Relaxed structures: amorphous In95Mg5 oxide

A learned potential made each cell by melting and quenching, and DFT then relaxed it at 0 K.

A cell of the glass, with its volume free (In38Mg2O59), relaxed in r2SCAN+rVV10:
99
Lattice="11.046 0 0 0 11.046 0 0 0 11.046" pbc="T T T"
O 1.705 5.428 0.099
O 7.143 8.069 0.07
O 4.223 7.863 0.227
O 4.182 4.129 0.328
O 5.586 10.798 0.36
O 2.385 1.855 0.546
O 6.57 5.464 0.683
In 4.407 1.507 0.824
In 10.869 9.45 0.785
In 7.564 0.615 0.934
O 8.822 2.342 1.27
O 6.272 2.437 1.347
In 8.313 6.645 1.255
In 2.416 7.211 1.284
In 2.271 3.803 1.35
In 5.632 8.924 1.538
O 0.181 3.36 1.564
O 9.495 10.777 1.758
Mg 5.093 5.091 1.921
O 9.706 8.107 2.055
O 1.342 8.898 2.19
In 10.477 1.497 2.341
O 3.598 6.093 2.556
O 6.84 10.513 2.551
O 0.874 6.121 2.7
O 3.794 0.973 2.803
O 6.999 7.661 2.768
In 7.638 3.16 2.929
O 8.645 5.198 2.906
O 4.147 9.25 2.864
Mg 2.495 10.332 2.905
In 10.607 4.593 3.172
In 8.374 9.368 3.318
O 0.922 0.588 3.398
O 2.681 3.532 3.368
O 6.152 4.637 3.571
In 0.117 7.811 3.66
O 9.615 2.733 3.925
In 5.031 10.844 4.002
In 2.514 5.46 4.247
In 7.41 6.326 4.339
O 6.682 1.905 4.371
In 2.445 1.748 4.451
O 9.146 7.649 4.67
In 5.198 3.392 4.93
O 2.9 10.534 4.894
O 9.078 10.642 4.948
O 0.496 4.586 5.073
O 6.47 9.948 5.162
O 1.543 6.987 5.285
O 0.357 9.166 5.277
In 0.051 0.107 5.387
O 4.114 1.803 5.655
O 3.816 4.801 5.711
In 7.449 0.672 5.914
In 10.298 3.078 5.947
In 2.54 8.759 5.858
O 0.904 1.834 5.989
O 6.775 6.62 6.265
O 4.284 7.759 6.318
In 9.5 8.839 6.356
O 9.412 4.801 6.734
In 0.232 5.98 6.688
In 6.039 8.687 6.739
O 5.935 3.662 6.927
O 8.719 2.028 6.986
In 4.969 5.823 7.074
O 5.941 0.533 7.412
O 7.884 9.25 7.535
O 10.353 10.68 7.511
In 4.554 2.155 7.69
O 10.473 7.587 7.745
In 7.806 4.097 7.779
O 2.095 8.923 7.845
O 0.984 5.349 8.498
O 2.789 2.81 8.587
In 9.433 1.119 8.805
In 0.343 9.332 8.77
O 6.459 5.267 8.94
O 3.949 6.328 8.898
O 5.56 8.776 8.898
In 5.594 10.957 9.343
In 3.371 8.671 9.426
O 10.951 2.367 9.499
In 2.771 4.691 9.463
In 8.063 8.993 9.539
O 3.412 10.856 9.47
O 8.204 3.077 9.608
In 1.794 1.252 9.707
O 5.284 2.028 9.756
O 7.988 0.031 9.933
In 0.104 6.538 9.959
In 5.684 6.754 10.172
O 9.93 8.425 10.193
O 0.341 10.823 10.264
O 1.478 8.112 10.514
In 6.32 3.669 10.554
In 9.894 3.537 10.862
O 9.616 5.583 10.978

A cell of the glass, with its volume free (In38Mg2O59), relaxed in r2SCAN+rVV10:
99
Lattice="11.0811 0 0 0 11.0811 0 0 0 11.0811" pbc="T T T"
O 2.273 2.888 0.018
In 3.768 4.424 0.07
In 4.699 9.101 0.234
O 4.925 2.626 0.596
In 1.863 7.1 0.821
O 5.58 5.28 0.866
In 9.729 5.259 0.925
O 1.24 0.62 1.057
In 6.762 3.452 1.122
O 0.181 9.205 1.057
O 8.427 9.843 1.099
In 0.489 2.708 1.184
O 8.642 6.992 1.227
In 3.353 1.449 1.396
O 6.11 7.971 1.433
In 10.157 0.01 1.53
O 4.251 10.703 1.507
O 3.022 5.247 1.916
O 3.44 8.083 1.884
O 9.754 1.969 2.039
In 4.744 6.56 2.349
O 10.622 4.395 2.578
O 0.774 6.953 2.559
In 7.824 8.372 2.584
O 1.969 2.366 2.885
O 7.58 4.076 2.871
Mg 3.705 9.625 3.071
In 0.427 8.831 3.223
O 4.671 2.648 3.502
In 3.091 4.059 3.636
O 10.501 10.732 3.615
In 9.253 3.069 3.781
O 9.488 8.187 3.835
O 1.953 10.105 3.828
In 0.029 5.858 4.079
In 1.013 0.971 4.233
O 4.929 5.631 4.164
O 6.513 8.364 4.25
In 6.194 3.95 4.499
O 4.442 10.678 4.566
O 10.75 2.298 5.044
O 1.723 4.865 4.967
O 3.541 8.029 5.046
In 4.271 1.578 5.348
O 7.735 2.818 5.277
In 9.529 9.701 5.276
In 6.252 10.156 5.316
O 9.796 4.915 5.36
O 0.633 7.636 5.393
O 8.052 11.069 5.434
In 5.403 7.194 5.685
In 2.642 9.872 5.811
O 2.367 0.944 5.897
O 4.655 3.511 5.975
In 2.389 6.516 6.006
O 6.739 5.681 6.431
O 11.067 10.224 6.605
In 10.853 3.477 6.71
O 5.65 0.677 6.781
In 8.726 5.991 6.778
In 7.658 1.55 6.927
O 9.05 8.07 6.895
O 5.911 8.902 7.028
O 4.127 6.257 7.23
In 0.076 8.287 7.458
In 5.342 4.497 7.624
O 3.11 9.279 7.742
O 9.582 2.125 7.842
O 1.392 6.765 7.943
O 1.349 3.691 8.035
O 9.82 4.909 8.176
O 6.884 3.102 8.29
In 7.53 8.902 8.292
In 4.744 10.485 8.261
O 8.232 10.879 8.335
In 10.389 0.221 8.434
In 3.324 7.386 8.898
O 1.272 0.595 8.985
In 2.498 2.259 9.022
O 4.255 3.729 9.189
In 0.649 5.204 9.342
O 10.818 9.227 9.305
O 4.114 0.982 9.378
In 8.774 3.33 9.465
O 8.228 7.575 9.638
Mg 5.557 2.273 9.736
O 5.149 7.449 9.922
O 6.118 10.024 9.869
O 2.528 5.885 10.269
In 7.816 0.04 10.537
O 9.868 0.47 10.534
O 2.674 8.743 10.488
In 1.298 10.3 10.543
O 7.369 2.042 10.686
O 10.601 3.772 10.663
O 7.974 4.719 10.87
O 11.048 6.543 10.864
In 6.859 6.631 10.926
In 9.774 8.27 10.933

A cell of the glass, with its volume free (In38Mg2O59), relaxed in r2SCAN+rVV10:
99
Lattice="10.9366 0 0 0 10.9366 0 0 0 10.9366" pbc="T T T"
In 3.766 9.406 0
O 8.25 8.61 0.204
O 1.784 10.447 0.204
In 9 1.22 0.405
O 3.494 1.857 0.444
O 10.88 7.938 0.363
In 1.612 6.595 0.751
O 8.616 5.874 0.856
O 5.408 6.025 0.886
O 8.504 3.162 0.952
In 6.932 4.543 0.957
In 6.4 7.879 1.008
O 0.517 1.793 1.488
O 0.282 4.864 1.495
O 4.883 9.205 1.77
O 5.774 1.037 1.946
O 3.02 3.972 1.909
In 9.418 9.096 1.872
O 8.482 0.205 2.118
In 1.474 0.139 2.35
In 4.301 2.351 2.436
O 5.764 3.891 2.682
In 9.791 5.728 2.72
O 2.511 6.596 2.749
O 7.445 8.596 2.727
O 2.062 9.181 2.7
In 1.176 3.346 2.838
In 4.277 5.439 2.772
In 6.512 10.473 3.101
O 10.609 10.348 3.215
O 10.01 7.657 3.306
O 2.739 1.453 3.408
In 3.773 8.386 3.485
O 7.972 5.294 3.631
O 5.27 6.938 3.82
In 9.338 0.97 4.016
O 0.242 4.886 4.183
In 7.319 7.148 4.178
In 0.621 8.773 4.261
O 0.074 2.241 4.357
In 6.727 3.794 4.514
O 4.985 9.863 4.532
O 3.511 4.562 4.753
O 7.699 10.852 4.834
O 5.417 2.017 4.98
O 8.374 2.663 4.99
In 1.958 5.887 4.98
In 3.709 0.558 5.085
O 1.703 10.567 5.25
O 2.397 7.903 5.261
In 9.924 3.971 5.704
O 7.443 8.128 5.914
O 10.582 8.649 6.111
In 0.835 1.312 6.155
Mg 8.783 9.633 6.266
O 9.809 0.457 6.444
In 6.964 1.321 6.422
O 2.833 2.042 6.369
O 6.241 4.579 6.404
O 9.058 5.719 6.432
In 4.248 3.683 6.506
In 5.595 9.123 6.546
O 1.068 5.577 6.835
In 1.873 9.267 6.939
O 3.846 10.22 6.934
O 10.919 2.957 7.265
In 7.32 6.479 7.372
In 10.467 6.981 7.434
O 5.327 7.309 7.45
O 7.134 10.338 7.435
O 5.242 2.12 7.747
O 7.983 2.516 7.852
In 3.441 0.992 8.19
O 1.384 0.117 8.275
In 9.675 1.423 8.299
O 1.106 8.075 8.438
In 1.085 4.369 8.5
O 8.744 7.922 8.469
In 6.423 3.712 8.586
O 4.288 4.705 8.582
O 2.362 2.688 9.062
O 10.283 5.544 9.264
O 6.939 5.62 9.286
In 4.828 6.652 9.376
In 7.595 9.618 9.392
O 4.414 10.853 9.656
In 0.467 9.435 9.819
O 9.753 10.708 9.761
O 10.458 2.39 10.018
O 5.772 8.495 10.032
O 7.366 0.631 10.176
O 1.917 5.019 10.316
Mg 9.198 7.054 10.264
In 1.461 1.514 10.522
In 3.59 3.827 10.485
O 3.173 7.493 10.546
O 5.721 3.314 10.614
In 5.533 1.197 10.813
In 9.955 4.275 10.87

A cell of the glass, with its volume free (In38Mg2O59), relaxed in r2SCAN+rVV10:
99
Lattice="10.8914 0 0 0 10.8914 0 0 0 10.8914" pbc="T T T"
O 7.991 3.847 0.089
O 7.416 1.131 0.233
O 2.492 7.03 0.19
O 10.557 5.621 0.38
O 10.457 2.764 0.487
In 3.314 10.867 0.507
O 2.339 4.267 0.748
O 7.905 6.74 0.754
O 9.642 9.296 0.782
In 6.262 8 1.006
O 1.075 0.116 1.215
In 6.179 2.818 1.482
O 4.23 1.593 1.585
In 9.225 4.453 1.711
In 7.969 10.646 1.707
In 1.158 6.03 1.773
O 4.939 6.634 1.91
Mg 10.867 1.686 2.11
O 3.588 9.861 2.334
In 3.013 3.198 2.466
In 0.14 9.523 2.541
O 6.521 9.411 2.581
O 7.38 4.158 2.738
In 3.444 7.864 2.687
O 9.577 0.269 2.818
O 1.374 7.866 2.818
O 6.831 1.272 2.866
O 9.602 2.89 3.095
O 4.861 3.791 3.121
In 4.985 0.284 3.182
O 2.602 5.446 3.155
O 10.415 5.526 3.214
O 1.31 2.49 3.367
In 5.977 5.513 3.481
O 7.307 7.037 3.881
Mg 7.882 2.566 3.954
O 9.786 8.679 4.149
O 3.799 1.662 4.318
O 0.684 10.484 4.391
In 9.223 6.652 4.513
In 10.703 3.631 4.682
O 4.2 7.597 4.699
In 6.302 8.535 4.798
In 1.98 1.052 4.925
In 9.269 10.806 4.869
In 2.242 6.182 5.013
O 5.006 10.196 5.086
In 4.707 3.27 5.269
O 6.555 2.241 5.477
O 6.068 4.903 5.531
O 9.174 1.903 5.646
O 8.996 4.774 5.709
O 7.576 9.935 5.839
In 0.345 8.97 5.87
O 0.749 5.049 5.973
O 3.483 4.879 6.052
O 0.989 2.416 6.157
O 1.863 7.755 6.289
In 3.62 9.027 6.319
In 6.139 0.5 6.521
O 9.77 7.408 6.485
O 2.249 10.604 6.616
In 7.707 3.466 6.803
O 6.298 7.691 6.935
O 10.014 10.291 6.869
O 4 2.386 7.185
In 5.074 5.884 7.155
In 10.47 1.517 7.423
In 2.17 3.914 7.394
In 10.063 5.516 7.491
In 8.402 8.625 7.486
O 4.872 10.292 7.821
O 3.741 7.598 7.996
O 6.859 1.717 8.248
O 9.448 3.386 8.182
O 6.482 4.545 8.183
In 3 0.768 8.279
O 0.966 5.379 8.682
O 1.512 2.414 8.794
O 3.729 4.832 8.783
O 8.702 6.537 8.844
In 5.459 8.471 8.855
In 5.046 3.116 8.959
In 1.925 7.327 9.05
O 7.421 9.363 9.125
O 9.927 0.689 9.254
O 0.138 8.342 9.347
In 6.245 0.219 9.661
O 2.289 10.224 9.674
O 4.388 1.294 9.82
In 8.863 2.282 9.999
In 7.208 5.459 9.98
O 5.594 6.806 10.099
In 0.849 3.876 10.225
In 0.248 10.276 10.269
In 9.578 7.427 10.59
O 5.222 9.566 10.779
O 5.401 4.034 10.877
In 3.973 5.555 10.874

A cell of the glass, with its volume free (In38Mg2O59), relaxed in r2SCAN+rVV10:
99
Lattice="10.9455 0 0 0 10.9455 0 0 0 10.9455" pbc="T T T"
O 9.925 0.069 0.01
In 0.492 9.367 0.004
O 1.853 2.087 0.063
O 4.139 10.237 0.286
O 6.862 1.817 0.563
In 9.506 6.713 0.597
In 8.419 9.475 0.555
O 7.555 7.516 0.656
O 4.325 3.804 0.799
O 4.89 6.802 0.757
O 2.106 8.209 0.925
In 0.024 1.498 1.141
O 9.642 3.121 1.24
In 5.629 0.399 1.441
O 1.278 4.977 1.362
O 10.083 8.598 1.593
In 2.887 2.617 1.829
O 1.041 10.648 1.804
Mg 5.976 8.075 1.973
O 6.959 9.837 2.068
In 7.909 2.637 2.194
In 4.781 5.26 2.245
In 2.923 9.946 2.194
O 9.553 5.868 2.43
In 1.667 6.757 2.373
O 3.861 0.882 2.492
Mg 10.707 4.269 2.551
O 9.409 0.606 2.778
O 0.938 2.557 2.868
O 6.494 4.068 2.952
O 4.335 8.757 2.951
In 10.64 9.728 3.266
O 6.545 1.396 3.355
In 7.82 5.591 3.429
O 6.124 6.772 3.417
O 3.75 3.558 3.509
O 3.285 6.123 3.55
O 1.16 8.284 3.714
In 7.658 10.67 3.941
O 9.277 3.627 3.99
In 10.362 1.835 4.31
O 0.631 5.445 4.311
In 5.425 2.786 4.441
In 4.343 7.662 4.704
O 9.043 9.114 4.662
In 2.344 4.386 4.766
O 0.336 0.026 4.981
O 6.148 9.527 4.993
O 8.716 0.925 5.394
O 8.151 5.991 5.468
In 0.849 7.401 5.541
In 2.119 0.871 5.642
In 7.441 7.993 5.647
O 0.961 2.772 5.692
In 9.926 4.795 5.653
O 3.045 9.95 5.689
O 4.11 1.709 5.783
O 6.528 3.429 6.086
In 4.931 10.74 6.222
O 3.722 4.502 6.311
O 5.634 7.064 6.302
O 2.819 7.286 6.251
In 9.728 10.229 6.519
In 7.854 2.029 6.934
O 10.802 6.184 6.899
In 6.499 5.296 6.984
O 0.307 8.844 7.056
O 6.658 0.321 7.238
O 9.451 3.535 7.202
O 8.286 8.788 7.425
In 3.648 2.909 7.652
In 2.416 9.066 7.655
O 2.098 1.356 7.77
In 0.25 2.388 7.807
O 9.67 0.83 7.933
In 3.35 5.904 7.879
In 9.742 7.327 8.246
O 4.24 10.143 8.184
O 7.947 6.006 8.426
In 6.433 9.621 8.511
O 2.108 4.213 8.563
O 5.193 4.973 8.697
O 7.497 2.687 8.944
O 2.595 7.4 9.021
O 4.532 2.011 9.254
O 5.515 7.977 9.276
In 8.875 4.273 9.362
O 1.767 10.003 9.494
In 3.121 0.575 9.702
O 10.474 2.849 9.705
In 8.605 1.142 9.801
O 10.383 5.641 9.975
O 9.83 8.325 10.021
In 6.43 6.38 10.142
O 7.282 10.497 10.128
In 5.803 3.286 10.301
In 1.086 4.22 10.366
In 3.785 8.205 10.51
O 7.343 4.666 10.886
